Relaxed structures from a DFT study of gaseous MnO(OH); name: hydroxooxomanganese

They can include metastable forms and fragments. An ion may have rearranged or come apart. Learned potentials proposed many of the starting structures.

The neutral form of MnO(OH) (1 H, 1 Mn and 2 O atoms, quintet), relaxed in ωB97X-D3(BJ):
4
pbc="F F F"
Mn -0.492 0.431 -0.063
O -1.811 1.501 -0.535
O 0.867 -0.634 0.49
H 1.436 -1.298 0.108

The cation of MnO(OH) (1 H, 1 Mn and 2 O atoms, charge +1, quartet), relaxed in ωB97X-D3(BJ):
4
pbc="F F F"
Mn 0.613 -0.634 0.418
O 1.719 0.546 0.321
O -0.946 -0.336 -0.164
H -1.386 0.423 -0.575

The anion of MnO(OH) (1 H, 1 Mn and 2 O atoms, charge -1, sextet), relaxed in ωB97X-D3(BJ):
4
pbc="F F F"
Mn -0.439 0.512 -0.167
O -1.682 1.48 -0.836
O 0.997 -0.54 0.633
H 1.124 -1.452 0.37
